Relaxed structures: Pc Ag2ZnSiS4(010) on Pm-3m BaSnO3(100)

2 cells of Ag2ZnSiS4(010) on 6 of BaSnO3(100), with [101] along [010]; the film is strained by +5.0% and −3.4% in the plane and −1.2% along its normal. The learned potential PET-MAD placed the film on the substrate, for up to three pairs of terminations. DFT then relaxed up to 6 Å on each side of the interface, with the rest of the substrate held and the rest of the film rigid, and the same atoms of each slab alone.

The interface (24 Ag, 30 Ba, 90 O, 48 S, 12 Si, 30 Sn and 12 Zn atoms), relaxed in r2SCAN+rVV10:
246
Lattice="8.2465 0 0 0 12.3698 0 0 0 51.84" pbc="T T F"
O 2.059 2.06 6.791
O 6.182 2.06 6.791
O 2.059 6.183 6.791
O 6.182 6.183 6.791
O 2.059 10.307 6.791
O 6.182 10.307 6.791
Ba 0.001 -0.001 6.915
Ba 4.125 -0.001 6.915
Ba 0.001 4.122 6.915
Ba 4.125 4.122 6.915
Ba 0.001 8.245 6.915
Ba 4.125 8.245 6.915
Sn 2.061 2.059 8.83
Sn 6.184 2.059 8.83
Sn 2.061 6.183 8.83
Sn 6.184 6.183 8.83
Sn 2.061 10.306 8.83
Sn 6.184 10.306 8.83
O 0 2.06 8.851
O 4.123 2.06 8.851
O 2.062 4.122 8.851
O 6.185 4.122 8.851
O 0 6.183 8.851
O 4.123 6.183 8.851
O 2.062 8.245 8.851
O 6.185 8.245 8.851
O 0 10.306 8.851
O 4.123 10.306 8.851
O 2.062 12.368 8.851
O 6.185 12.368 8.851
O 2.061 2.062 10.901
O 6.184 2.062 10.901
Ba 4.121 4.12 10.93
Ba 8.244 4.12 10.93
O 2.061 6.185 10.901
O 6.184 6.185 10.901
Ba 4.121 8.244 10.93
Ba 8.244 8.244 10.93
O 2.061 10.309 10.901
O 6.184 10.309 10.901
Ba 4.121 12.367 10.93
Ba 8.244 12.367 10.93
O 2.062 0 12.964
O 6.185 0 12.964
O 0 2.062 12.964
Sn 2.062 2.062 12.964
O 4.123 2.062 12.964
Sn 6.185 2.062 12.964
O 2.062 4.123 12.964
O 6.185 4.123 12.964
O 0 6.185 12.964
Sn 2.062 6.185 12.964
O 4.123 6.185 12.964
Sn 6.185 6.185 12.964
O 2.062 8.246 12.964
O 6.185 8.246 12.964
O 0 10.308 12.964
Sn 2.062 10.308 12.964
O 4.123 10.308 12.964
Sn 6.185 10.308 12.964
Ba 0 0 15.025
Ba 4.123 0 15.025
O 2.062 2.062 15.025
O 6.185 2.062 15.025
Ba 0 4.123 15.025
Ba 4.123 4.123 15.025
O 2.062 6.185 15.025
O 6.185 6.185 15.025
Ba 0 8.246 15.025
Ba 4.123 8.246 15.025
O 2.062 10.308 15.025
O 6.185 10.308 15.025
O 2.062 0 17.087
O 6.185 0 17.087
O 0 2.062 17.087
Sn 2.062 2.062 17.087
O 4.123 2.062 17.087
Sn 6.185 2.062 17.087
O 2.062 4.123 17.087
O 6.185 4.123 17.087
O 0 6.185 17.087
Sn 2.062 6.185 17.087
O 4.123 6.185 17.087
Sn 6.185 6.185 17.087
O 2.062 8.246 17.087
O 6.185 8.246 17.087
O 0 10.308 17.087
Sn 2.062 10.308 17.087
O 4.123 10.308 17.087
Sn 6.185 10.308 17.087
Ba 0 0 19.149
Ba 4.123 0 19.149
O 2.062 2.062 19.149
O 6.185 2.062 19.149
Ba 0 4.123 19.149
Ba 4.123 4.123 19.149
O 2.062 6.185 19.149
O 6.185 6.185 19.149
Ba 0 8.246 19.149
Ba 4.123 8.246 19.149
O 2.062 10.308 19.149
O 6.185 10.308 19.149
O 8.239 2.036 21.114
Sn 2.053 2.06 21.181
O 4.12 2.064 21.217
Sn 6.183 2.064 21.193
O 2.059 4.128 21.202
O 6.184 4.142 21.211
O 0.003 6.192 21.208
Sn 2.062 6.196 21.209
O 4.128 6.199 21.202
Sn 6.192 6.207 21.211
O 2.057 8.257 21.224
O 6.192 8.254 21.183
O -0.001 10.324 21.195
Sn 2.06 10.296 21.225
Sn 6.19 10.282 21.227
O 2.09 12.349 21.181
O 6.155 12.34 21.222
O 4.127 10.284 21.275
Ba 8.236 12.351 23.132
O 1.902 1.962 23.201
O 6.299 2.012 23.217
Ba 8.238 4.147 23.232
Ba 4.123 4.162 23.205
Ba 4.119 12.345 23.234
O 2.057 6.26 23.264
O 6.228 6.335 23.288
Ba 4.106 8.232 23.333
O 1.956 10.322 23.342
Ba 0.04 8.219 23.377
O 6.311 10.203 23.367
O 4.088 1.984 24.986
O 2.053 4.078 24.968
O 6.168 4.08 25.012
O 4.151 6.201 25.146
O 4.138 10.363 25.111
O 6.397 0.097 25.239
Sn 2.077 2.118 25.206
Sn 6.099 2.118 25.255
O 0.023 6.144 25.272
Sn 2.094 6.1 25.33
Sn 6.196 6.083 25.329
O 1.843 0.093 25.354
O 2.052 8.254 25.417
Sn 2.123 10.317 25.419
Sn 6.143 10.343 25.421
O 8.221 2.011 25.604
O 0.01 10.556 25.675
O 6.286 8.253 25.794
Zn 8.23 0.122 26.28
Zn 6.36 7.963 27.737
S 2.415 5.199 27.819
Ag 2.296 7.76 27.789
S 5.955 11.263 27.808
S 6.181 5.538 27.851
S 2.369 11.025 27.915
S 4.819 2.458 27.993
Ag 2.627 1.384 28.156
Si 4.342 4.509 28.416
Ag 0.005 4.164 28.577
S 0.213 1.647 28.728
S 4.425 8.392 28.839
Si 4.239 10.478 28.767
S 0.109 8.178 28.852
Ag 8.061 10.688 29.023
Ag 4.622 1.536 30.404
S 4.352 4.759 30.562
S 4.264 11.373 30.693
Si 0.366 1.252 30.837
S 0.452 5.332 30.911
Si 0.289 7.452 30.853
Ag 4.426 7.211 31.119
S 0.413 11.541 31.288
S 2.181 2.034 31.641
Zn 2.376 4.343 31.726
Ag 6.559 4.376 31.748
S 2.09 8.233 31.691
Ag 6.367 10.512 31.698
S 6.807 1.878 31.824
Zn 2.416 10.527 31.76
S 6.757 8.048 31.892
S 2.643 4.935 33.995
S 2.643 11.12 33.995
Ag 2.358 1.238 34.11
Zn 6.547 1.286 34.126
S 6.242 5.167 34.149
Ag 2.358 7.423 34.11
Zn 6.547 7.471 34.126
S 6.242 11.352 34.149
S 4.569 2.246 34.83
S 4.569 8.431 34.83
Si 4.452 4.363 34.976
Si 4.452 10.548 34.976
Ag 0.283 4.402 35.12
Ag 0.283 10.587 35.12
S 0.223 1.88 35.285
S 0.223 8.065 35.285
S 4.34 4.976 37.019
S 4.34 11.161 37.019
Ag 4.419 1.314 37.189
Ag 4.419 7.499 37.189
Si 0.331 1.272 37.329
Si 0.331 7.457 37.329
S 0.444 5.338 37.476
S 0.444 11.523 37.476
S 2.123 2.075 38.151
Ag 6.476 4.328 38.191
Zn 2.421 4.379 38.181
S 2.123 8.26 38.151
Ag 6.476 10.513 38.191
Zn 2.421 10.564 38.181
S 6.77 1.842 38.312
S 6.77 8.027 38.312
S 2.624 4.932 40.444
S 2.624 11.117 40.444
Ag 2.375 1.246 40.562
Zn 6.579 1.316 40.593
S 6.271 5.182 40.587
Ag 2.375 7.431 40.562
Zn 6.579 7.501 40.593
S 6.271 11.367 40.587
S 4.578 2.257 41.283
S 4.578 8.441 41.283
Si 4.464 4.383 41.383
Si 4.464 10.568 41.383
Ag 0.25 4.383 41.709
Ag 0.25 10.568 41.709
S 0.253 1.851 41.772
S 0.253 8.036 41.772
S 4.289 5.099 43.402
S 4.289 11.284 43.402
Ag 4.845 1.469 43.743
Ag 4.845 7.654 43.743
Si 0.387 1.297 43.873
Si 0.387 7.482 43.873
Zn 2.29 4.152 43.961
Zn 2.29 10.337 43.961
Ag 6.4 4.022 44.128
S 0.389 5.337 44.096
Ag 6.4 10.207 44.128
S 0.389 11.522 44.096
S 2.262 2.014 44.599
S 2.262 8.198 44.599
S 6.979 1.827 45.048
S 6.979 8.012 45.048

The strained slab of Pc Ag2ZnSiS4(010) alone (24 Ag, 48 S, 12 Si and 12 Zn atoms), relaxed in r2SCAN+rVV10:
96
Lattice="8.2465 0 0 0 12.3698 0 0 0 32" pbc="T T F"
S 2.838 4.864 7.114
S 2.837 11.047 7.117
S 6.384 5.054 7.557
S 6.384 11.24 7.555
Ag 2.312 0.89 8.028
Ag 2.312 7.077 8.027
S 4.521 2.198 8.054
S 4.522 8.383 8.054
Zn 6.42 1.008 8.205
Zn 6.42 7.193 8.205
Si 4.501 4.345 8.284
Si 4.502 10.53 8.285
Ag 0.707 4.517 8.42
Ag 0.701 10.703 8.418
S 0.188 1.952 8.74
S 0.187 8.137 8.74
Ag 4.399 1.256 10.44
S 4.375 4.904 10.381
Ag 4.396 7.44 10.439
S 4.376 11.088 10.382
Si 0.355 1.252 10.763
Si 0.354 7.437 10.763
S 0.467 5.311 10.869
S 0.467 11.496 10.869
S 2.169 2.038 11.556
Ag 6.51 4.306 11.576
Zn 2.464 4.36 11.561
S 2.168 8.223 11.557
Zn 2.464 10.545 11.561
Ag 6.511 10.491 11.576
S 6.763 1.807 11.709
S 6.763 7.991 11.709
S 2.653 4.89 13.843
S 2.653 11.075 13.843
Ag 2.368 1.193 13.958
Zn 6.557 1.241 13.973
S 6.253 5.122 13.997
Ag 2.368 7.378 13.958
Zn 6.557 7.426 13.973
S 6.253 11.307 13.997
S 4.58 2.201 14.677
S 4.58 8.386 14.677
Si 4.462 4.318 14.823
Si 4.462 10.503 14.823
Ag 0.294 4.357 14.968
Ag 0.294 10.542 14.968
S 0.233 1.835 15.132
S 0.233 8.02 15.132
S 4.351 4.931 16.867
S 4.351 11.116 16.867
Ag 4.429 1.269 17.037
Ag 4.429 7.454 17.037
Si 0.341 1.226 17.177
Si 0.341 7.411 17.177
S 0.454 5.293 17.324
S 0.454 11.478 17.324
S 2.134 2.03 17.999
Zn 2.431 4.334 18.028
Ag 6.486 4.283 18.038
S 2.134 8.215 17.999
Zn 2.431 10.519 18.028
Ag 6.486 10.468 18.038
S 6.78 1.797 18.159
S 6.78 7.982 18.159
S 2.634 4.887 20.291
S 2.634 11.072 20.291
Ag 2.385 1.201 20.41
Zn 6.589 1.271 20.441
S 6.281 5.137 20.434
Ag 2.385 7.386 20.41
Zn 6.589 7.456 20.441
S 6.281 11.322 20.434
S 4.588 2.212 21.131
S 4.588 8.396 21.131
Si 4.474 4.338 21.231
Si 4.474 10.523 21.231
S 0.263 1.805 21.619
Ag 0.26 4.338 21.556
S 0.263 7.99 21.619
Ag 0.26 10.523 21.556
S 4.299 5.054 23.25
S 4.299 11.239 23.25
Ag 4.855 1.424 23.591
Ag 4.855 7.609 23.591
Si 0.397 1.252 23.721
Si 0.397 7.436 23.721
Zn 2.3 4.107 23.808
Zn 2.3 10.292 23.808
S 0.399 5.292 23.944
S 0.399 11.477 23.944
Ag 6.41 3.977 23.975
Ag 6.41 10.162 23.975
S 2.273 1.968 24.446
S 2.273 8.153 24.446
S 6.989 1.782 24.896
S 6.989 7.967 24.896

The interface (24 Ag, 30 Ba, 90 O, 48 S, 12 Si, 30 Sn and 12 Zn atoms), relaxed in r2SCAN+rVV10:
246
Lattice="8.2465 0 0 0 12.3698 0 0 0 51.84" pbc="T T F"
Sn 2.06 2.06 6.799
O 4.122 2.059 6.78
Sn 6.183 2.06 6.799
O 8.245 2.059 6.78
O 2.064 4.122 6.78
O 6.187 4.122 6.78
Sn 2.06 6.184 6.799
O 4.122 6.182 6.78
Sn 6.183 6.184 6.799
O 8.245 6.182 6.78
O 2.064 8.245 6.78
O 6.187 8.245 6.78
Sn 2.06 10.307 6.799
O 4.122 10.306 6.78
Sn 6.183 10.307 6.799
O 8.245 10.306 6.78
O 2.064 12.368 6.78
O 6.187 12.368 6.78
O 2.062 2.061 8.825
O 6.185 2.061 8.825
Ba 4.122 4.12 8.771
Ba 8.245 4.12 8.771
O 2.062 6.184 8.825
O 6.185 6.184 8.825
Ba 4.122 8.243 8.771
Ba 8.245 8.243 8.771
O 2.062 10.307 8.825
O 6.185 10.307 8.825
Ba 4.122 12.366 8.771
Ba 8.245 12.366 8.771
O 0.001 2.061 10.881
Sn 2.062 2.06 10.887
O 4.124 2.061 10.881
Sn 6.186 2.06 10.887
O 2.064 4.122 10.882
O 6.187 4.122 10.882
O 0.001 6.185 10.881
Sn 2.062 6.183 10.887
O 4.124 6.185 10.881
Sn 6.186 6.183 10.887
O 2.064 8.245 10.882
O 6.187 8.245 10.882
O 0.001 10.308 10.881
Sn 2.062 10.306 10.887
O 4.124 10.308 10.881
Sn 6.186 10.306 10.887
O 2.064 12.368 10.882
O 6.187 12.368 10.882
Ba 0 0 12.941
Ba 4.123 0 12.941
O 2.062 2.062 12.941
O 6.185 2.062 12.941
Ba 0 4.123 12.941
Ba 4.123 4.123 12.941
O 2.062 6.185 12.941
O 6.185 6.185 12.941
Ba 0 8.246 12.941
Ba 4.123 8.246 12.941
O 2.062 10.308 12.941
O 6.185 10.308 12.941
O 2.062 0 15.003
O 6.185 0 15.003
O 0 2.062 15.003
Sn 2.062 2.062 15.003
O 4.123 2.062 15.003
Sn 6.185 2.062 15.003
O 2.062 4.123 15.003
O 6.185 4.123 15.003
O 0 6.185 15.003
Sn 2.062 6.185 15.003
O 4.123 6.185 15.003
Sn 6.185 6.185 15.003
O 2.062 8.246 15.003
O 6.185 8.246 15.003
O 0 10.308 15.003
Sn 2.062 10.308 15.003
O 4.123 10.308 15.003
Sn 6.185 10.308 15.003
Ba 0 0 17.065
Ba 4.123 0 17.065
O 2.062 2.062 17.065
O 6.185 2.062 17.065
Ba 0 4.123 17.065
Ba 4.123 4.123 17.065
O 2.062 6.185 17.065
O 6.185 6.185 17.065
Ba 0 8.246 17.065
Ba 4.123 8.246 17.065
O 2.062 10.308 17.065
O 6.185 10.308 17.065
O 2.062 0 19.126
O 6.185 0 19.126
O 0 2.062 19.126
Sn 2.062 2.062 19.126
O 4.123 2.062 19.126
Sn 6.185 2.062 19.126
O 2.062 4.123 19.126
O 6.185 4.123 19.126
O 0 6.185 19.126
Sn 2.062 6.185 19.126
O 4.123 6.185 19.126
Sn 6.185 6.185 19.126
O 2.062 8.246 19.126
O 6.185 8.246 19.126
O 0 10.308 19.126
Sn 2.062 10.308 19.126
O 4.123 10.308 19.126
Sn 6.185 10.308 19.126
Ba 4.131 4.103 21.15
O 2.071 6.217 21.132
O 6.175 6.22 21.148
O 2.07 1.999 21.193
O 6.18 1.959 21.206
Ba 8.238 4.1 21.155
Ba 4.134 8.271 21.175
Ba 8.235 8.272 21.173
O 2.067 10.333 21.21
O 6.18 10.375 21.232
Ba 4.128 12.363 21.198
Ba 8.241 12.362 21.204
O 2.064 4.105 23.076
O 6.174 4.096 23.081
Sn 2.053 6.182 23.14
O 4.123 6.205 23.133
O 8.244 6.189 23.101
Sn 6.191 6.17 23.18
O 2.049 8.262 23.197
O 6.196 8.268 23.238
O 4.155 2.017 23.31
O 8.22 2.033 23.279
Sn 2.056 2.064 23.26
Sn 6.193 2.08 23.317
Sn 2.055 10.294 23.298
O 8.222 10.328 23.334
O 2.044 12.357 23.298
O 4.148 10.325 23.357
Sn 6.189 10.298 23.361
O 6.205 0.004 23.558
Ba 4.064 4.23 25.107
O 2.027 6.124 25.115
Ba 0.079 4.225 25.182
O 6.218 6.1 25.155
Ba 0.016 8.075 25.227
Ba 4.094 8.057 25.218
Ba 0.102 0.006 25.348
Ba 4.012 0.006 25.287
O 2.035 2.163 25.267
O 2.03 10.293 25.34
O 6.252 2.438 25.468
O 6.242 10.099 25.56
Zn 6.127 2.756 27.395
Zn 6.104 9.707 27.447
Ag 2.078 9.625 27.547
S 5.845 0.56 27.928
S 2.369 6.999 27.898
S 5.935 7.259 27.933
S 2.255 0.472 27.959
Ag 2.216 2.951 28.08
S 4.384 4.154 28.289
Ag 8.164 6.144 28.62
S 8.067 3.585 28.701
Si 4.178 6.335 28.682
S 8.117 9.825 28.734
S 4.243 10.192 28.706
Si 4.045 12.296 28.907
Ag 8.063 12.296 29.042
Ag 4.03 3.171 30.623
Si 8.204 3.095 30.843
S 4.2 6.552 30.817
Si 0.009 9.24 30.823
S 4.099 0.649 30.889
S 0.229 7.136 30.979
Ag 4.056 9.045 30.979
S 0.154 1.011 31.225
S 1.75 3.898 31.667
S 1.787 10.06 31.683
S 6.397 3.63 31.836
Zn 2.162 6.197 31.784
Ag 6.283 12.232 31.848
Zn 2.127 12.349 31.817
Ag 6.463 6.104 31.912
S 6.458 9.778 31.859
S 2.304 0.601 34.043
S 2.304 6.786 34.043
S 5.904 0.833 34.197
Ag 2.019 3.088 34.158
Zn 6.208 3.137 34.173
S 5.904 7.018 34.197
Ag 2.019 9.273 34.158
Zn 6.208 9.322 34.173
S 4.231 4.096 34.877
S 4.231 10.281 34.877
Si 4.113 0.029 35.023
Si 4.113 6.214 35.023
Ag 8.191 0.068 35.168
Ag 8.191 6.253 35.168
S 8.131 3.73 35.332
S 8.131 9.915 35.332
S 4.002 0.642 37.067
S 4.002 6.827 37.067
Ag 4.081 3.165 37.237
Ag 4.081 9.35 37.237
Si 8.239 3.122 37.377
Si 8.239 9.307 37.377
S 0.105 1.004 37.524
S 0.105 7.189 37.524
Zn 2.082 0.045 38.228
S 1.785 3.926 38.199
Zn 2.082 6.23 38.228
Ag 6.137 6.179 38.238
S 1.785 10.111 38.199
Ag 6.137 12.364 38.238
S 6.431 3.693 38.359
S 6.431 9.877 38.359
S 2.285 0.598 40.491
S 2.285 6.783 40.491
S 5.932 0.848 40.634
Ag 2.036 3.096 40.609
Zn 6.241 3.167 40.64
S 5.932 7.032 40.634
Ag 2.036 9.281 40.609
Zn 6.241 9.352 40.64
S 4.239 4.107 41.331
S 4.239 10.292 41.331
Si 4.125 0.048 41.431
Si 4.125 6.233 41.431
Ag 8.158 0.049 41.756
S 8.16 3.701 41.819
Ag 8.158 6.234 41.756
S 8.16 9.886 41.819
S 3.95 0.765 43.449
S 3.95 6.95 43.449
Ag 4.506 3.32 43.791
Ag 4.506 9.505 43.791
Si 0.048 3.147 43.92
Si 0.048 9.332 43.92
Zn 1.951 6.003 44.008
Zn 1.951 12.188 44.008
S 0.05 1.003 44.144
S 0.05 7.188 44.144
Ag 6.061 5.873 44.175
Ag 6.061 12.058 44.175
S 1.924 3.864 44.646
S 1.924 10.049 44.646
S 6.641 3.678 45.096
S 6.641 9.863 45.096
